Relaxed surfaces of HoNi2Si2 (I4/mmm)

Miller indices refer to the conventional cell with roughly a = 3.9 Å, c = 9.5 Å. A slab's termination, or an adsorbate's site, needn't be the most stable one. Unless it was free, the lattice is the bulk crystal's, which may come from another functional.

A (103) slab with C added as an adsorbate (CHo6Ni12Si12), relaxed in RPBE with the first 16 atoms held:
31
Lattice="1.9966 7.6681 0 -7.9864 0 0 0 0 21.573" pbc="T T F"
Ni -5.989 1.406 6.741
Ni -1.996 1.406 6.741
Si -3.993 6.79 6.73
Si 0 6.79 6.73
Ho -5.99 4.605 7.173
Ho -1.997 4.605 7.173
Si -3.993 2.311 7.263
Si 0 2.311 7.263
Ni -5.99 7.601 7.569
Ni -1.996 7.601 7.569
Ni -3.993 6.055 8.924
Ni 0 6.055 8.924
Si -3.993 3.741 9.271
Si 0 3.741 9.271
Ho -5.99 1.43 9.537
Ho -1.997 1.43 9.537
Si -5.992 6.803 9.76
Si -1.993 6.785 9.797
Ni -1.998 4.476 10.144
Ni -5.988 4.487 10.216
Ni -3.977 2.873 11.457
Ni -0.021 2.907 11.452
Si -0.016 0.609 11.732
Si -3.979 0.545 11.791
Ho -4.015 5.979 12.002
Ho 0.022 5.971 12.008
Ni -5.995 1.377 12.323
Si -2.003 3.682 12.295
Ni -1.996 1.426 12.362
Si -5.985 3.594 12.402
C -5.988 5.291 12.902

A (103) slab with C added as an adsorbate (CHo6Ni12Si12), relaxed in RPBE with the first 16 atoms held:
31
Lattice="1.9966 7.6681 0 -7.9864 0 0 0 0 21.573" pbc="T T F"
Ni -5.989 1.406 6.741
Ni -1.996 1.406 6.741
Si -3.993 6.79 6.73
Si 0 6.79 6.73
Ho -5.99 4.605 7.173
Ho -1.997 4.605 7.173
Si -3.993 2.311 7.263
Si 0 2.311 7.263
Ni -5.99 7.601 7.569
Ni -1.996 7.601 7.569
Ni -3.993 6.055 8.924
Ni 0 6.055 8.924
Si -3.993 3.741 9.271
Si 0 3.741 9.271
Ho -5.99 1.43 9.537
Ho -1.997 1.43 9.537
Si -5.986 6.769 9.784
Si -2.001 6.802 9.802
Ni -5.975 4.475 10.222
Ni -2.013 4.493 10.223
Ni 0.002 2.858 11.389
Ni -3.997 3.024 11.576
Si 0.015 0.567 11.733
Si -4.003 0.641 11.797
Ho -3.989 5.986 11.908
Ho -0.002 6.144 11.942
Ni -5.99 1.521 12.315
Ni -1.996 1.543 12.305
Si -6.143 3.848 12.508
Si -1.844 3.863 12.513
C 0.001 4.023 12.951

A (103) slab with O added as an adsorbate (Ho6Ni12OSi12), relaxed in RPBE with the first 16 atoms held:
31
Lattice="1.9966 7.6681 0 -7.9864 0 0 0 0 21.573" pbc="T T F"
Ni -5.989 1.406 6.741
Ni -1.996 1.406 6.741
Si -3.993 6.79 6.73
Si 0 6.79 6.73
Ho -5.99 4.605 7.173
Ho -1.997 4.605 7.173
Si -3.993 2.311 7.263
Si 0 2.311 7.263
Ni -5.99 7.601 7.569
Ni -1.996 7.601 7.569
Ni -3.993 6.055 8.924
Ni 0 6.055 8.924
Si -3.993 3.741 9.271
Si 0 3.741 9.271
Ho -5.99 1.43 9.537
Ho -1.997 1.43 9.537
Si -5.987 6.783 9.825
Si -1.998 6.778 9.804
Ni -1.994 4.435 10.129
Ni -5.993 4.488 10.168
Ni -0.003 2.943 11.496
Ni -3.996 2.981 11.489
Si -3.999 0.649 11.725
Si 0.006 0.559 11.813
Ho -3.854 5.962 12.039
Ho -0.143 5.973 12.044
Ni -5.995 1.484 12.346
Si -1.995 3.707 12.338
Si -5.999 3.763 12.337
Ni -1.994 1.458 12.368
O -1.99 5.172 13.199
